Relaxed surfaces of Sc2AlRe (Fm-3m)

Miller indices refer to the conventional cell with roughly a = 6.6 Å. A slab's termination, or an adsorbate's site, needn't be the most stable one. Unless it was free, the lattice is the bulk crystal's, which may come from another functional.

A (110) slab (14 Al, 14 Re and 28 Sc atoms), relaxed in r2SCAN:
56
Lattice="6.5971 0 0 0 9.3297 0 0 0 28.8946" pbc="T T F"
Sc 1.772 1.63 7.113
Sc 4.815 6.295 7.113
Sc 4.889 2.231 7.402
Sc 1.699 6.895 7.402
Al 0.369 4.271 7.516
Al 6.218 8.936 7.516
Re 2.952 4.062 7.736
Re 3.636 8.727 7.736
Re 0.255 2.319 9.427
Re 6.332 6.984 9.427
Al 3.041 2.339 9.655
Sc 4.954 4.477 9.711
Al 3.547 7.003 9.655
Sc 1.633 9.141 9.711
Sc 4.926 0.113 9.932
Sc 1.661 4.778 9.932
Re 3.249 0.003 12.112
Sc 4.924 2.329 12.052
Sc 1.63 2.355 12.081
Re 3.339 4.668 12.112
Sc 1.663 6.994 12.052
Sc 4.958 7.02 12.081
Al 0.059 0.017 12.185
Al 6.529 4.682 12.185
Al 3.294 2.329 14.423
Re 6.592 2.329 14.423
Sc 1.651 4.661 14.423
Sc 4.907 4.661 14.423
Al 3.294 6.994 14.423
Re 6.592 6.994 14.423
Sc 1.68 9.326 14.423
Sc 4.937 9.326 14.423
Al 6.529 4.641 16.66
Re 3.339 4.654 16.733
Al 0.059 9.305 16.66
Re 3.249 9.319 16.733
Sc 1.663 2.329 16.793
Sc 4.958 2.302 16.764
Sc 1.63 6.967 16.764
Sc 4.924 6.994 16.793
Sc 1.661 4.544 18.914
Sc 4.926 9.209 18.914
Sc 1.633 0.181 19.135
Sc 4.954 4.846 19.135
Al 3.547 2.319 19.191
Al 3.041 6.984 19.191
Re 6.332 2.339 19.418
Re 0.255 7.003 19.418
Re 3.636 0.596 21.11
Re 2.952 5.261 21.11
Al 6.218 0.387 21.33
Al 0.369 5.051 21.33
Sc 1.699 2.427 21.444
Sc 4.889 7.092 21.444
Sc 4.815 3.028 21.733
Sc 1.772 7.692 21.733

A (111) slab (8 Al, 8 Re and 16 Sc atoms), relaxed in r2SCAN with the first 14 atoms held:
32
Lattice="4.6649 0 0 0 8.0798 0 0 0 30.1354" pbc="T T F"
Sc 2.332 1.347 12.211
Sc 0 5.387 12.211
Re 0 0 13.163
Re 2.332 4.04 13.163
Sc 0 2.693 14.115
Sc 2.332 6.733 14.115
Al 2.332 1.347 15.068
Al 0 5.387 15.068
Sc 0 0 16.02
Sc 2.332 4.04 16.02
Re 0 2.693 16.972
Re 2.332 6.733 16.972
Sc 2.332 1.347 17.924
Sc 0 5.387 17.924
Al 0 0.366 7.857
Sc 0 3.134 8.299
Sc 2.332 6.693 8.349
Re 2.332 1.293 9.127
Re 0 5.528 9.493
Sc 2.332 4.01 10.23
Sc 0 0.015 10.437
Al 0 2.731 11.201
Al 2.332 6.674 11.246
Al 0 0.059 18.889
Al 2.332 4.002 18.935
Sc 2.332 6.718 19.698
Sc 0 2.723 19.905
Re 2.332 1.205 20.642
Re 0 5.44 21.009
Sc 0 0.04 21.787
Sc 2.332 3.599 21.836
Al 2.332 6.367 22.278

A (210) slab (7 Al, 7 Re and 14 Sc atoms), relaxed in r2SCAN:
28
Lattice="6.5971 0 0 -3.2986 7.3758 0 0 0 25.2261" pbc="T T F"
Sc 5.162 1.722 7.715
Al 1.718 2.11 7.848
Re 3.274 0.134 8.53
Sc -1.569 5.174 8.821
Sc 1.645 5.243 8.804
Re 0.019 3.033 9.595
Al 3.387 2.936 9.748
Sc 1.58 0.704 10.379
Sc 4.974 0.72 10.505
Re 3.291 5.805 11.042
Al 0.012 5.922 10.995
Sc -1.643 3.731 11.931
Sc 1.656 3.708 11.866
Al 0 1.475 12.613
Re 3.299 1.475 12.613
Sc -1.656 6.595 13.295
Sc 1.642 6.618 13.36
Al 3.286 4.404 14.231
Re 0.008 4.521 14.184
Sc 1.624 2.23 14.721
Sc 5.017 2.246 14.847
Al 3.21 0.015 15.478
Re 3.279 7.293 15.631
Sc 1.653 5.084 16.422
Sc -1.73 5.152 16.405
Re 3.323 2.816 16.696
Al 4.879 0.84 17.378
Sc 1.435 1.229 17.511

A (311) slab (14 Al, 14 Re and 28 Sc atoms), relaxed in r2SCAN:
56
Lattice="8.0798 0 0 2.6933 8.9325 0 0 0 28.8237" pbc="T T F"
Al 5.074 3.517 7.432
Sc 6.28 0.194 8.033
Sc 7.925 4.875 8.014
Re 2.56 3.762 8.121
Al 3.844 1.579 8.706
Sc 0.981 1.844 8.689
Sc 2.658 6.349 8.928
Re 6.584 2.716 9.307
Re 8.17 7.233 9.625
Sc 5.48 8.032 9.798
Sc 4.206 3.958 10.141
Al 1.366 4.277 10.351
Al 10.706 8.793 10.414
Sc 6.759 5.256 10.929
Sc 5.334 0.832 10.977
Re 2.594 1.73 11.106
Re 4.081 6.255 11.484
Sc 8.05 2.369 11.893
Sc 9.417 6.816 11.973
Al 6.704 7.666 12.363
Al 5.484 3.265 12.601
Sc 2.705 4.059 12.92
Sc 4.045 8.567 12.878
Re 6.706 0.423 13.445
Re 8.067 4.79 13.442
Sc 3.986 1.228 13.817
Sc 5.415 5.709 13.966
Al 1.347 2.03 14.412
Al 2.693 6.496 14.412
Sc 8.051 7.284 14.858
Sc 6.787 2.832 15.007
Re 4.067 3.637 15.379
Re 5.399 8.202 15.382
Sc 8.068 0.001 15.903
Sc 1.342 4.425 15.946
Al 5.289 0.795 16.223
Al 6.762 5.327 16.46
Sc 2.723 1.691 16.931
Sc 4.049 6.177 16.851
Re 9.385 6.738 17.34
Re 8.179 2.33 17.718
Sc 5.439 3.228 17.847
Sc 6.707 7.737 17.894
Al 2.76 4.2 18.41
Al 4.02 8.716 18.472
Sc 6.567 0.102 18.683
Sc 7.987 4.96 19.025
Re 5.296 5.76 19.199
Re 4.189 1.344 19.517
Sc 2.729 6.644 19.896
Sc 1.712 2.216 20.135
Al 6.929 2.481 20.118
Re 0.134 0.298 20.702
Sc 4.493 3.866 20.791
Sc 5.541 8.117 20.809
Al 5.699 0.543 21.392
